Relaxed structures from a DFT study of these cases:
- Sn on Ga's site with added H near the interface of amorphous SiO2 on amorphous InGaZnO4
- Sn on Ga's site near the interface of amorphous SiO2 on amorphous InGaZnO4

They can include metastable forms and reference structures, such as a clean host or a free molecule. Learned potentials proposed many of the starting structures, and made any amorphous part.

A periodic cell (Ga19HIn20O150Si35SnZn20, charge +2), relaxed in r2SCAN:
246
Lattice="11 0 0 0 11 0 0 0 26.3236" pbc="T T T"
Si 9.34 10.072 0.12
O 4.736 10.248 0.126
O 7.644 9.926 0.187
O 6.75 1.864 0.387
O 9.772 0.531 0.528
O 1.572 7.437 0.474
Zn 8.863 2.143 0.571
O 4.668 3.699 0.57
Zn 0.438 5.774 0.587
Ga 6.308 0.13 0.713
O 2.172 2.474 0.735
In 5.395 5.765 0.848
O 2.063 10.367 0.806
O 9.52 6.013 0.969
O 6.551 7.494 1.154
O 10.019 9.009 1.179
In 8.555 7.581 1.776
Ga 0.991 8.711 1.819
Zn 3.05 3.833 1.954
In 1.915 0.973 2.183
O 9.1 3.216 2.175
O 1.104 4.694 2.186
O 6.11 10.79 2.492
O 4.358 5.374 2.647
Zn 4.684 9.359 2.596
Ga 10.749 3.565 2.848
O 2.816 8.434 2.771
O 0.123 7.419 3.009
O 6.075 2.808 3.166
O 0.771 10.172 3.171
O 3.55 10.928 3.273
O 0.501 1.974 3.356
Zn 7.914 2.365 3.38
O 3.194 2.53 3.467
O 8.206 8.499 3.629
Ga 5.597 4.476 3.747
Zn 3.783 6.981 3.681
Zn 7.445 10.247 3.838
O 7.046 5.618 3.911
Zn 0.937 5.865 3.854
In 5.067 1.189 3.997
Ga 2.342 9.79 4.091
O 8.613 0.774 4.226
O 5.216 8.24 4.221
O 10.436 4.467 4.512
In 10.078 8.195 4.591
In 10.694 0.545 4.665
Zn 6.889 7.399 4.827
O 2.555 6.114 4.919
Ga 2.6 2.163 5.181
In 8.448 4.836 5.25
O 6.235 10.89 5.282
O 1.781 0.521 5.426
O 4.83 4.521 5.422
O 7.324 3.106 5.622
O 2.811 9.022 5.659
O 8.758 6.889 5.755
O 10.516 9.77 5.77
O 4.297 1.838 5.943
O 0.383 6.985 5.932
Zn 5.079 9.34 5.935
In 7.922 1.167 6.338
O 10.123 1.758 6.343
O 1.904 3.532 6.287
Zn 10.907 3.517 6.271
Ga 3.236 4.916 6.265
Ga 2.11 7.492 6.403
Ga 5.682 3.464 6.724
O 6.287 7.944 6.888
O 9.438 4.664 7.255
In 2.069 10.431 7.264
O 3.272 6.393 7.402
Sn 10.07 6.603 7.351
O 6.183 1.809 7.65
Zn 10.025 9.826 7.638
O 4.3 10.114 7.604
O 8.172 10.488 7.564
Ga 4.549 0.939 7.71
O 6.558 4.925 7.674
O 4.044 3.889 7.891
Zn 5.322 6.616 8.047
O 1.574 8.488 8.008
Ga 7.465 8.837 7.984
O 2.778 1.232 8.257
Zn 10.38 1.576 8.361
O 9.188 8.067 8.356
O 8.545 2.238 8.51
Ga 2.459 3.018 8.456
O 0.374 10.904 8.465
Ga 7.913 4.004 8.574
O 0.598 3.153 8.768
O 0.411 6.016 8.752
Ga 6.863 1.482 9.447
In 2.283 7.037 9.387
O 4.37 7.648 9.484
H 9.034 6.076 9.645
O 5.063 0.715 9.719
Ga 10.864 4.525 9.724
O 6.862 9.083 9.705
In 4.781 9.617 9.832
Zn 4.917 4.194 9.885
O 8.935 5.134 9.893
O 6.704 3.323 9.965
Zn 0.888 9.767 10.091
O 3.193 3.099 10.252
O 3.352 5.643 10.589
O 6.141 5.943 10.6
O 2.814 10.147 10.743
O 10.241 10.482 10.817
O 7.656 0.736 10.924
In 3.124 1.167 10.938
O 1.298 8.061 11.037
In 8.329 9.711 11.045
O 9.718 2.691 11.374
O 0.51 5.002 11.35
Ga 4.674 6.749 11.358
Ga 7.71 5.882 11.502
Zn 2.368 4.277 11.559
O 8.858 7.286 11.697
Ga 10.51 1.037 11.817
O 1.232 1.698 11.909
In 7.688 2.631 11.934
O 4.722 8.538 12.033
O 5.635 2.537 12.368
In 0.135 6.95 12.369
Zn 10.543 3.917 12.683
O 7.587 4.599 12.754
In 2.667 9.012 12.761
O 3.536 1.087 13.018
O 7.573 9.501 12.968
O 4.485 5.721 13.095
O 9.858 0.136 13.366
O 2.142 6.927 13.38
Si 5.028 1.524 13.524
O 2.354 4.212 13.482
O 5.87 0.138 13.634
Zn 8.506 7.91 13.639
O 10.388 8.481 13.624
Ga 5.716 9.193 13.558
O 10.204 5.579 13.67
O 1.32 10.283 13.713
Si 3.036 5.66 13.919
Zn 7.836 0.201 13.969
In 1.848 2.018 13.981
In 5.828 4.204 13.98
O 8.153 2.115 14.075
O 10.792 2.686 14.125
Si 10.785 9.982 14.095
O 6.542 7.665 14.331
O 4.027 9.215 14.514
O 4.97 2.494 14.789
Si 9.424 2.587 15.007
Si 9.723 5.51 15.22
O 8.591 6.695 15.402
O 9.072 4.074 15.546
O 3.362 5.684 15.498
O 6.332 5.268 15.59
Si 6.923 6.725 15.616
O 10.317 10.085 15.657
O 2.037 2.059 15.955
Si 3.998 9.706 16.087
O 9.695 1.594 16.243
O 10.994 5.763 16.157
O 5.357 10.568 16.253
O 7.859 10.813 16.386
O 2.696 10.565 16.458
Si 9.472 0.044 16.646
O 4.355 3.761 17.042
Si 3.539 5.133 17.026
O 6.562 7.463 16.996
Si 2.415 1.04 17.121
O 4.129 8.485 17.119
Si 6.471 0.194 17.221
O 6.263 1.79 17.349
O 2.042 4.948 17.631
Si 0.537 5.536 17.657
Si 4.925 2.544 17.915
Si 5.193 7.527 17.875
O 3.741 1.44 17.983
O 4.407 6.129 17.969
O 1.207 0.948 18.188
O 9.869 10.768 18.171
O 0.55 7.011 18.324
O 10.538 4.557 18.476
O 6.461 10.537 18.698
Si 10.873 0.718 19.043
O 10.02 2.074 19.286
O 5.712 8.089 19.309
O 5.353 3.106 19.38
O 2.6 8.102 19.637
Si 10.313 3.584 19.751
Si 1.152 7.381 19.763
Si 5.863 9.613 19.887
O 4.343 9.98 20.331
O 0.254 0.033 20.442
O 3.124 4.01 20.385
O 0.165 8.397 20.539
O 0.652 3.5 20.64
Si 4.705 3.866 20.634
O 1.338 6.021 20.607
O 9.114 4.146 20.712
O 5.254 5.383 20.84
Si 3.334 8.845 20.884
Si 1.777 4.546 21.069
O 6.739 9.759 21.231
Si 0.606 9.744 21.336
O 2.18 9.615 21.717
O 4.066 7.685 21.774
O 4.972 3.03 21.993
Si 5.016 6.409 22.067
Si 8.835 3.967 22.292
O 6.49 6.942 22.439
O 7.549 3.038 22.545
O 1.942 4.614 22.671
O 10.82 9.855 22.723
O 6.067 0.832 22.808
Si 6.74 10.363 22.754
O 8.91 8.038 22.88
Si 6.107 2.426 22.961
O 10.181 3.415 22.999
O 8.556 5.399 23.088
O 8.311 10.596 23.122
Si 7.86 6.883 23.245
O 4.379 5.542 23.316
Si 9.438 9.489 23.42
O 6.04 9.392 23.825
Si 2.93 5.016 23.864
O 5.763 2.843 24.499
Si 10.594 3.401 24.568
O 2.336 6.316 24.652
O 0.757 2.31 24.824
O 2.983 3.678 24.806
O 7.572 6.932 24.858
O 9.733 9.454 25.005
O 2.841 9.057 25.057
O 3.008 0.886 25.16
O 10.922 4.885 25.19
O 9.149 3.126 25.302
Si 2.265 2.342 25.431
In 8.72 5.231 25.579
Si 2.749 7.527 25.639
In 6.148 8.44 25.593
Si 3.145 10.428 25.902
Si 5.963 3.172 26.062
O 4.305 7.221 26.103
O 6.889 4.519 26.281

A periodic cell (Ga19HIn20O150Si35SnZn20, charge +2), relaxed in HSE06:
246
Lattice="11 0 0 0 11 0 0 0 26.3236" pbc="T T T"
Si 9.323 10.127 0.042
O 7.635 9.947 0.235
O 4.689 10.277 0.241
O 9.74 0.594 0.374
O 6.715 1.883 0.383
Zn 0.55 5.771 0.425
O 4.666 3.758 0.549
O 1.626 7.486 0.531
Zn 8.825 2.188 0.553
O 2.147 2.524 0.692
Ga 6.285 0.163 0.757
O 9.645 6.015 0.838
O 2.041 10.439 0.831
In 5.44 5.745 0.885
O 10.123 9.124 1.073
O 6.74 7.386 1.285
In 8.918 7.593 1.776
Ga 0.965 8.85 1.827
Zn 2.977 3.898 1.955
O 9.014 3.311 2.098
O 1.057 4.785 2.14
In 1.863 1.085 2.193
Zn 4.446 9.53 2.506
O 6.043 10.819 2.519
O 4.293 5.462 2.644
Ga 10.647 3.695 2.779
O 2.624 8.547 2.825
O 10.864 7.569 3.058
O 5.927 2.832 3.16
O 0.684 10.32 3.169
O 3.456 0.015 3.338
O 0.387 2.094 3.271
O 3.095 2.573 3.425
Zn 7.811 2.6 3.383
Zn 6.558 7.427 3.455
O 8.167 8.571 3.482
Zn 3.558 7.049 3.686
Ga 5.462 4.482 3.777
O 6.967 5.58 3.754
Zn 0.787 5.989 3.777
Zn 7.475 10.363 3.811
In 5.045 1.194 4.054
O 5.032 8.337 4.101
O 8.517 0.967 4.16
Ga 2.201 9.937 4.178
O 10.261 4.682 4.378
In 10.592 0.672 4.585
In 9.839 8.253 4.759
O 2.345 6.223 4.925
Ga 2.536 2.205 5.156
In 8.3 5.049 5.307
O 6.28 10.915 5.292
O 1.669 0.568 5.429
O 4.738 4.631 5.445
O 7.267 3.272 5.521
O 2.583 9.075 5.708
O 9.948 10.019 5.706
O 4.203 1.813 5.917
Zn 5.181 9.336 5.882
O 8.542 7.008 5.968
O 1.788 3.614 6.082
Zn 10.846 3.713 6.065
O 0.151 7.25 6.113
O 10.101 1.931 6.215
In 7.931 1.344 6.285
Ga 3.084 4.978 6.268
Ga 1.915 7.575 6.488
H 7.1 7.57 6.499
Ga 5.6 3.582 6.767
O 6.408 8.046 7.04
O 9.478 4.752 7.186
In 2.14 10.542 7.311
O 2.897 6.385 7.446
O 6.191 1.955 7.543
O 4.321 10.127 7.484
Sn 9.909 6.689 7.556
Zn 9.951 10.097 7.633
Ga 4.66 0.933 7.722
O 6.628 4.923 7.724
O 3.938 3.979 7.781
O 7.942 10.804 7.879
Zn 10.556 1.825 8.208
O 1.616 8.674 8.231
Ga 7.477 9.047 8.185
O 9.214 8.367 8.349
O 0.384 0.085 8.364
O 2.908 1.28 8.397
O 8.651 2.247 8.372
Ga 2.591 3.084 8.626
Ga 7.964 3.947 8.637
Zn 5.593 6.314 8.606
O 0.747 3.308 8.861
O 0.322 6.202 8.868
Ga 7.164 1.2 9.274
In 2.314 7.03 9.42
O 4.444 7.572 9.482
O 5.325 0.56 9.559
Ga 10.796 4.655 9.727
O 8.94 5.029 9.82
O 6.873 3.066 9.947
O 6.881 8.934 9.884
In 4.825 9.551 9.873
Zn 0.932 9.614 9.967
O 3.349 3.068 10.403
Zn 5.205 3.704 10.613
O 6.12 5.739 10.622
O 3.243 5.723 10.736
O 2.928 10.103 10.739
O 10.35 10.314 10.801
O 7.844 0.577 10.898
In 3.043 1.102 10.967
In 8.45 9.533 11.148
O 1.388 8.036 11.156
Ga 7.9 5.753 11.271
O 9.793 2.545 11.39
O 0.477 4.971 11.392
Ga 4.685 6.643 11.438
Zn 2.321 4.285 11.588
O 8.852 7.257 11.719
Ga 10.551 0.89 11.773
O 1.249 1.601 11.938
In 7.786 2.471 11.862
O 4.753 8.429 12.082
O 5.679 2.514 12.248
In 0.213 6.887 12.43
O 7.67 4.502 12.602
Zn 10.479 3.852 12.667
In 2.694 8.904 12.786
O 3.569 1.164 13.023
O 7.604 9.431 13.047
O 4.57 5.595 13.133
O 9.907 0.041 13.349
O 2.22 6.834 13.448
O 5.895 0.13 13.546
Si 5.087 1.534 13.464
O 2.404 4.142 13.515
Ga 5.755 9.142 13.578
O 10.203 5.53 13.687
Zn 8.52 7.792 13.662
O 10.408 8.399 13.659
O 1.362 10.169 13.745
Zn 7.866 0.149 13.969
In 1.863 2.021 13.994
In 6.067 4.208 13.991
Si 3.114 5.564 13.958
O 8.204 2.058 14.054
O 10.829 2.668 14.148
Si 10.822 9.9 14.109
O 6.568 7.637 14.436
O 4.078 9.206 14.523
O 5.18 2.514 14.711
Si 9.456 2.535 15.004
Si 9.754 5.447 15.238
O 9.074 4.018 15.541
O 3.43 5.618 15.531
O 8.646 6.646 15.456
O 6.407 5.237 15.648
Si 6.988 6.696 15.696
O 10.333 10.039 15.666
O 2.126 1.965 15.952
Si 4.055 9.661 16.102
O 9.724 1.545 16.239
O 0.042 5.666 16.154
O 5.394 10.554 16.265
O 7.887 10.781 16.43
O 2.746 10.48 16.523
Si 9.501 0.002 16.657
Si 2.461 0.969 17.141
O 4.38 3.698 17.065
Si 3.587 5.082 17.055
O 6.652 7.389 17.102
O 4.226 8.42 17.101
Si 6.501 0.158 17.255
O 6.289 1.75 17.413
O 2.086 4.925 17.658
Si 0.578 5.498 17.659
Si 5.248 7.47 17.912
O 3.771 1.383 18.017
Si 4.941 2.495 17.957
O 4.455 6.075 17.997
O 1.24 0.912 18.193
O 9.907 10.748 18.182
O 0.56 6.989 18.287
O 10.576 4.539 18.493
O 6.476 10.485 18.724
Si 10.907 0.703 19.046
O 10.069 2.063 19.288
O 5.329 3.076 19.421
O 5.708 8.053 19.354
O 2.588 8.092 19.61
Si 1.138 7.382 19.727
Si 10.33 3.573 19.762
Si 5.847 9.583 19.907
O 4.321 9.96 20.31
O 3.11 4.033 20.447
O 0.275 0.035 20.457
O 0.152 8.408 20.489
O 1.312 6.036 20.589
O 0.644 3.523 20.688
Si 4.688 3.849 20.665
O 9.093 4.119 20.684
O 5.273 5.351 20.865
Si 3.321 8.82 20.86
Si 1.758 4.585 21.1
Si 0.608 9.727 21.321
O 6.673 9.73 21.277
O 4.05 7.66 21.748
O 2.174 9.575 21.71
O 4.94 3 22.015
Si 5.008 6.4 22.062
Si 8.806 3.945 22.261
O 7.519 3.024 22.521
O 6.466 6.95 22.453
O 1.911 4.729 22.7
O 10.823 9.809 22.711
O 8.89 8.018 22.83
Si 6.733 10.354 22.784
O 6.052 0.816 22.85
Si 6.09 2.41 22.967
O 10.148 3.379 22.954
O 8.322 10.6 23.036
O 8.53 5.381 23.058
Si 7.849 6.868 23.224
O 4.373 5.553 23.318
Si 9.414 9.47 23.358
Si 2.938 5.032 23.885
O 6.113 9.406 23.924
O 5.76 2.851 24.496
Si 10.601 3.391 24.507
O 0.761 2.297 24.764
O 2.989 3.658 24.759
O 2.432 6.297 24.793
O 7.594 6.92 24.846
O 9.629 9.427 24.951
O 10.959 4.876 25.081
O 2.875 9.074 25.11
O 3.011 0.893 25.162
O 9.169 3.152 25.271
Si 2.254 2.347 25.401
In 8.736 5.215 25.541
Si 2.824 7.56 25.727
In 6.268 8.416 25.672
Si 3.133 10.461 25.938
Si 5.95 3.196 26.05
O 4.396 7.297 26.208
O 6.9 4.525 26.253

A periodic cell (Ga19HIn20O150Si35SnZn20, charge +1, net moment 1 μB), relaxed in HSE06:
246
Lattice="11 0 0 0 11 0 0 0 26.3236" pbc="T T T"
Si 9.324 10.123 0.037
O 7.638 9.959 0.226
O 4.703 10.29 0.194
O 9.754 0.594 0.335
O 6.72 1.883 0.376
Zn 0.552 5.771 0.43
Zn 8.828 2.178 0.549
O 4.662 3.748 0.541
O 1.622 7.487 0.522
O 2.142 2.523 0.69
Ga 6.28 0.164 0.758
O 9.652 6.014 0.845
O 2.057 10.441 0.826
In 5.429 5.745 0.898
O 10.12 9.125 1.07
O 6.737 7.388 1.271
In 8.919 7.59 1.79
Ga 0.961 8.841 1.837
Zn 2.959 3.899 1.968
O 9.006 3.31 2.086
O 1.051 4.782 2.136
In 1.864 1.079 2.196
Zn 4.452 9.508 2.54
O 6.032 10.806 2.515
O 4.265 5.443 2.643
Ga 10.639 3.692 2.776
O 2.62 8.539 2.83
O 10.867 7.573 3.058
O 5.915 2.821 3.158
O 0.685 10.319 3.163
O 3.453 0.006 3.342
O 0.373 2.085 3.256
O 3.08 2.565 3.432
Zn 7.801 2.601 3.378
Zn 6.558 7.422 3.459
O 8.159 8.572 3.488
O 6.955 5.567 3.738
Zn 3.552 7.035 3.69
Ga 5.449 4.472 3.774
Zn 0.777 5.987 3.781
Zn 7.465 10.358 3.819
In 5.039 1.185 4.064
O 5.026 8.316 4.123
O 8.505 0.968 4.154
Ga 2.195 9.932 4.184
O 10.261 4.678 4.376
In 10.58 0.669 4.58
In 9.826 8.247 4.769
O 2.333 6.219 4.934
Ga 2.524 2.198 5.164
In 8.295 5.051 5.297
O 6.266 10.9 5.3
O 1.656 0.56 5.43
O 4.728 4.618 5.445
O 7.254 3.27 5.531
O 2.596 9.076 5.718
O 9.945 10.02 5.71
O 4.183 1.788 5.927
Zn 5.163 9.322 5.896
O 8.525 7.01 5.985
O 1.783 3.607 6.1
Zn 10.837 3.714 6.069
O 0.143 7.249 6.127
O 10.097 1.928 6.215
In 7.924 1.34 6.285
Ga 3.08 4.974 6.274
H 7.082 7.545 6.514
Ga 1.911 7.571 6.487
Ga 5.609 3.591 6.772
O 6.388 8.015 7.064
O 9.467 4.745 7.197
In 2.127 10.543 7.314
O 2.909 6.39 7.447
O 4.325 10.121 7.523
O 6.181 1.952 7.553
Sn 9.896 6.691 7.574
Zn 9.938 10.101 7.634
Ga 4.644 0.942 7.723
O 6.627 4.93 7.726
O 3.939 3.975 7.785
O 7.92 10.806 7.886
Zn 10.551 1.824 8.206
O 1.619 8.674 8.236
Ga 7.469 9.044 8.18
O 0.375 0.083 8.376
O 2.893 1.279 8.406
O 8.646 2.244 8.377
O 9.209 8.38 8.379
Ga 2.583 3.088 8.623
Ga 7.98 3.958 8.619
Zn 5.6 6.349 8.574
O 0.742 3.302 8.873
O 0.328 6.2 8.877
Ga 7.148 1.211 9.272
In 2.309 7.023 9.42
O 4.439 7.57 9.497
O 5.291 0.594 9.589
Ga 10.8 4.653 9.732
O 8.945 5.022 9.833
In 4.803 9.565 9.829
O 6.876 3.082 9.943
O 6.857 8.943 9.877
Zn 0.933 9.619 9.962
O 3.354 3.08 10.401
Zn 5.205 3.73 10.587
O 6.124 5.747 10.624
O 2.922 10.101 10.747
O 3.24 5.73 10.752
O 10.355 10.312 10.816
O 7.835 0.587 10.899
In 3.079 1.104 10.949
In 8.447 9.534 11.108
O 1.383 8.039 11.159
Ga 7.903 5.758 11.265
O 9.804 2.541 11.402
O 0.48 4.969 11.401
Ga 4.689 6.66 11.421
Zn 2.323 4.282 11.588
O 8.865 7.257 11.718
Ga 10.569 0.889 11.772
In 7.792 2.494 11.841
O 1.27 1.595 11.937
O 4.752 8.432 12.093
O 5.688 2.534 12.254
In 0.205 6.89 12.423
O 7.681 4.513 12.608
Zn 10.487 3.851 12.673
In 2.695 8.907 12.77
O 3.586 1.167 13.019
O 7.604 9.434 13.014
O 4.573 5.61 13.138
O 9.927 0.048 13.36
Si 5.1 1.545 13.464
O 2.413 4.146 13.52
O 2.215 6.84 13.456
O 5.908 0.141 13.552
Ga 5.76 9.153 13.567
O 10.207 5.53 13.691
Zn 8.521 7.805 13.65
O 10.408 8.398 13.671
O 1.372 10.162 13.762
Zn 7.89 0.164 13.883
In 1.876 2.02 13.983
O 8.215 2.064 14.049
In 6.062 4.219 13.973
Si 3.116 5.573 13.956
Si 10.83 9.897 14.118
O 10.841 2.672 14.16
O 6.591 7.665 14.45
O 4.088 9.217 14.526
O 5.186 2.522 14.714
Si 9.463 2.533 15.005
Si 9.758 5.445 15.238
O 3.428 5.626 15.534
O 8.655 6.644 15.467
O 9.082 4.015 15.55
O 6.406 5.248 15.634
Si 6.998 6.702 15.695
O 10.338 10.035 15.674
O 2.138 1.959 15.944
Si 4.065 9.665 16.101
O 9.723 1.541 16.242
O 0.049 5.662 16.154
O 5.397 10.565 16.277
O 2.753 10.476 16.537
O 7.894 10.768 16.469
Si 9.505 10.998 16.662
Si 2.473 0.971 17.138
O 4.387 3.705 17.066
Si 3.591 5.087 17.052
O 6.663 7.381 17.11
O 4.237 8.421 17.098
Si 6.507 0.163 17.265
O 6.301 1.757 17.416
O 2.092 4.926 17.662
Si 0.583 5.495 17.657
Si 5.255 7.47 17.91
O 3.781 1.389 18.015
Si 4.951 2.501 17.953
O 4.456 6.079 18
O 1.256 0.926 18.197
O 9.93 10.742 18.185
O 0.56 6.987 18.285
O 10.582 4.535 18.491
O 6.465 10.499 18.739
Si 10.924 0.702 19.046
O 10.077 2.057 19.289
O 5.335 3.079 19.419
O 5.709 8.056 19.354
O 2.589 8.091 19.609
Si 1.139 7.38 19.725
Si 10.335 3.568 19.76
Si 5.844 9.584 19.912
O 4.318 9.955 20.32
O 3.115 4.034 20.442
O 0.294 0.034 20.457
O 0.153 8.407 20.485
O 1.312 6.033 20.584
O 0.65 3.52 20.685
Si 4.692 3.846 20.666
O 9.095 4.111 20.675
O 5.279 5.346 20.868
Si 3.321 8.811 20.865
Si 1.762 4.583 21.098
Si 0.61 9.722 21.322
O 6.677 9.727 21.277
O 4.049 7.649 21.746
O 2.174 9.562 21.717
O 4.939 2.989 22.011
Si 5.012 6.393 22.066
Si 8.805 3.943 22.254
O 7.517 3.02 22.508
O 6.467 6.949 22.451
O 1.914 4.729 22.694
O 10.822 9.806 22.707
O 6.056 0.81 22.848
O 8.89 8.018 22.815
Si 6.739 10.349 22.786
O 10.145 3.377 22.948
Si 6.091 2.406 22.967
O 8.53 5.383 23.03
O 8.329 10.601 23.028
Si 7.853 6.866 23.22
O 4.374 5.543 23.316
Si 9.412 9.465 23.357
Si 2.934 5.036 23.886
O 6.128 9.391 23.916
O 5.763 2.849 24.491
Si 10.597 3.397 24.504
O 0.758 2.305 24.756
O 2.982 3.664 24.758
O 2.424 6.312 24.77
O 7.606 6.916 24.838
O 9.626 9.412 24.947
O 3.001 0.898 25.146
O 10.956 4.882 25.072
O 2.87 9.079 25.099
O 9.165 3.156 25.267
Si 2.248 2.349 25.401
In 8.732 5.217 25.561
Si 2.819 7.566 25.719
In 6.267 8.417 25.683
Si 3.139 10.466 25.928
Si 5.95 3.195 26.05
O 6.892 4.529 26.245
O 4.387 7.291 26.195

A periodic cell (Ga19HIn20O150Si35SnZn20, charge +2), relaxed in r2SCAN:
246
Lattice="11 0 0 0 11 0 0 0 26.3236" pbc="T T T"
Si 9.344 10.07 0.107
O 4.729 10.264 0.109
O 7.648 9.957 0.174
O 6.758 1.887 0.384
O 9.803 0.527 0.497
Zn 8.889 2.131 0.495
Zn 0.476 5.779 0.537
O 1.577 7.458 0.487
O 4.679 3.726 0.571
Ga 6.294 0.15 0.666
O 2.173 2.484 0.717
O 2.058 10.381 0.787
In 5.42 5.789 0.875
O 9.565 5.999 0.96
O 6.623 7.485 1.146
O 10.02 9.016 1.175
In 8.623 7.548 1.823
Ga 0.964 8.728 1.83
Zn 3.055 3.849 1.937
O 9.13 3.225 2.085
In 1.875 0.981 2.158
O 1.129 4.726 2.162
O 6.075 10.823 2.448
Zn 4.637 9.382 2.585
O 4.362 5.398 2.663
Ga 10.753 3.61 2.803
O 2.766 8.453 2.787
O 0.057 7.457 3.037
O 6.101 2.851 3.189
O 0.747 10.219 3.154
O 0.496 2.022 3.349
Zn 7.934 2.393 3.265
O 3.519 10.941 3.256
O 3.207 2.544 3.45
O 8.206 8.512 3.639
Zn 3.745 7.001 3.689
Zn 7.426 10.245 3.732
Ga 5.6 4.515 3.772
Zn 0.911 5.902 3.833
In 5.034 1.225 3.92
O 7.061 5.637 3.933
Ga 2.3 9.827 4.1
O 8.586 0.799 4.162
O 5.197 8.251 4.194
O 10.407 4.519 4.446
In 10.675 0.62 4.673
In 10.052 8.216 4.67
Zn 6.877 7.429 4.846
O 2.506 6.151 4.928
Ga 2.614 2.191 5.174
O 6.181 10.876 5.192
In 8.444 4.877 5.3
O 1.781 0.552 5.409
O 4.835 4.563 5.444
O 7.318 3.116 5.71
O 2.779 9.034 5.66
O 8.704 6.951 5.821
O 10.523 9.85 5.762
O 4.337 1.876 5.911
Zn 5.017 9.33 5.914
O 0.325 7.051 6.02
In 7.733 1.07 6.176
O 1.913 3.571 6.231
Zn 10.945 3.616 6.209
Ga 3.225 4.949 6.259
O 10.103 1.848 6.369
Ga 2.068 7.513 6.444
Ga 5.689 3.498 6.757
O 6.249 7.987 6.881
O 9.513 4.725 7.183
In 2.056 10.444 7.253
O 3.261 6.409 7.406
H 8.956 2.63 7.507
Sn 10.01 6.659 7.471
O 8.133 10.547 7.492
Ga 4.502 0.975 7.648
Zn 9.987 9.926 7.617
O 4.295 10.15 7.588
O 6.191 1.773 7.706
O 6.549 4.981 7.68
O 4.051 3.898 7.904
Ga 7.43 8.899 7.96
Zn 5.334 6.643 8.071
O 1.623 8.532 8.062
O 2.738 1.288 8.158
Zn 10.603 1.635 8.383
O 9.176 8.222 8.351
O 8.726 2.511 8.451
Ga 2.476 3.055 8.521
O 0.38 10.907 8.481
Ga 7.827 4.168 8.743
O 0.636 3.251 8.81
O 0.442 6.072 8.763
In 2.297 7.02 9.411
Ga 6.609 1.46 9.55
O 4.368 7.654 9.492
Ga 10.765 4.622 9.721
O 6.822 9.18 9.67
O 4.909 0.725 9.768
In 4.727 9.622 9.844
Zn 4.876 4.242 9.927
O 8.946 5.116 9.86
O 6.634 3.3 9.954
Zn 0.898 9.735 10.099
O 3.191 3.084 10.293
O 6.212 5.991 10.538
O 3.419 5.629 10.601
O 7.689 0.766 10.808
O 2.797 10.16 10.789
O 10.274 10.472 10.858
In 8.352 9.696 11
In 3.109 1.174 11.057
O 1.331 8.047 11.055
Ga 7.894 5.905 11.287
O 9.757 2.629 11.406
O 0.505 5.023 11.351
Ga 4.757 6.763 11.358
Zn 2.337 4.304 11.553
O 8.91 7.383 11.688
Ga 10.556 1.005 11.883
In 7.743 2.642 11.915
O 1.255 1.712 11.986
O 4.755 8.56 12.03
O 5.691 2.521 12.331
In 0.127 6.971 12.372
O 7.652 4.651 12.619
Zn 10.527 3.928 12.669
In 2.687 8.984 12.782
O 7.582 9.558 12.922
O 3.574 1.16 13.11
O 4.545 5.762 13.088
O 9.891 0.133 13.429
O 2.176 6.926 13.385
O 2.417 4.233 13.48
Si 5.09 1.586 13.553
Zn 8.505 7.948 13.608
Ga 5.745 9.244 13.554
O 5.906 0.184 13.679
O 10.208 5.591 13.668
O 10.4 8.473 13.683
O 1.348 10.252 13.728
In 5.957 4.286 13.915
Si 3.095 5.679 13.918
Zn 7.876 0.223 13.988
In 1.885 2.118 14.04
O 8.194 2.148 14.066
Si 10.821 9.968 14.143
O 10.825 2.739 14.151
O 6.6 7.756 14.37
O 4.061 9.24 14.516
O 5.093 2.607 14.776
Si 9.45 2.621 15.019
Si 9.746 5.539 15.222
O 8.632 6.731 15.426
O 3.414 5.699 15.497
O 9.083 4.106 15.557
O 6.363 5.334 15.565
Si 6.971 6.782 15.633
O 10.375 10.097 15.709
O 2.075 2.099 16.012
O 0.036 5.777 16.14
Si 4.03 9.727 16.091
O 9.72 1.616 16.248
O 5.386 10.591 16.268
O 7.892 10.831 16.39
O 2.732 10.59 16.466
Si 9.504 0.067 16.663
Si 3.583 5.15 17.026
O 6.604 7.492 17.027
O 4.388 3.774 17.06
O 4.161 8.501 17.118
Si 6.506 0.21 17.23
Si 2.452 1.054 17.154
O 6.299 1.806 17.366
O 2.082 4.978 17.626
Si 0.577 5.565 17.642
Si 4.961 2.56 17.932
Si 5.224 7.549 17.885
O 3.781 1.451 18.011
O 4.446 6.146 17.974
O 1.245 0.939 18.22
O 9.882 10.8 18.195
O 0.586 7.041 18.308
O 10.572 4.592 18.463
O 6.499 10.549 18.707
Si 10.897 0.743 19.06
O 10.057 2.109 19.276
O 5.724 8.111 19.326
O 5.386 3.123 19.397
O 2.629 8.144 19.626
Si 10.339 3.622 19.735
Si 1.183 7.417 19.748
Si 5.888 9.636 19.896
O 4.371 10.013 20.341
O 3.142 4.026 20.39
O 0.254 0.069 20.473
O 0.192 8.43 20.524
O 0.668 3.546 20.638
Si 4.723 3.884 20.642
O 1.378 6.061 20.597
O 9.123 4.173 20.682
O 5.267 5.402 20.849
Si 3.356 8.878 20.882
Si 1.8 4.584 21.065
O 6.761 9.782 21.244
Si 0.626 9.768 21.341
O 2.202 9.647 21.715
O 4.075 7.709 21.774
O 4.98 3.046 22.003
Si 5.027 6.435 22.068
Si 8.846 3.985 22.26
O 6.5 6.971 22.435
O 7.563 3.053 22.52
O 1.959 4.658 22.669
O 10.848 9.854 22.735
O 6.089 0.85 22.832
Si 6.764 10.382 22.767
O 8.925 8.052 22.854
Si 6.126 2.447 22.96
O 10.196 3.431 22.959
O 8.567 5.413 23.057
O 8.338 10.613 23.127
Si 7.877 6.895 23.224
O 4.396 5.572 23.324
Si 9.456 9.492 23.413
O 6.069 9.411 23.842
Si 2.951 5.031 23.868
O 5.791 2.881 24.497
Si 10.604 3.422 24.526
O 2.364 6.31 24.697
O 0.761 2.328 24.8
O 3 3.678 24.789
O 7.6 6.937 24.839
O 2.846 9.059 25.05
O 9.732 9.43 25.001
O 3.004 0.893 25.138
O 10.93 4.902 25.153
O 9.152 3.148 25.252
Si 2.267 2.35 25.412
In 8.734 5.246 25.573
In 6.192 8.437 25.598
Si 2.767 7.542 25.663
Si 3.14 10.438 25.884
Si 5.976 3.203 26.062
O 4.323 7.256 26.145
O 6.907 4.541 26.296
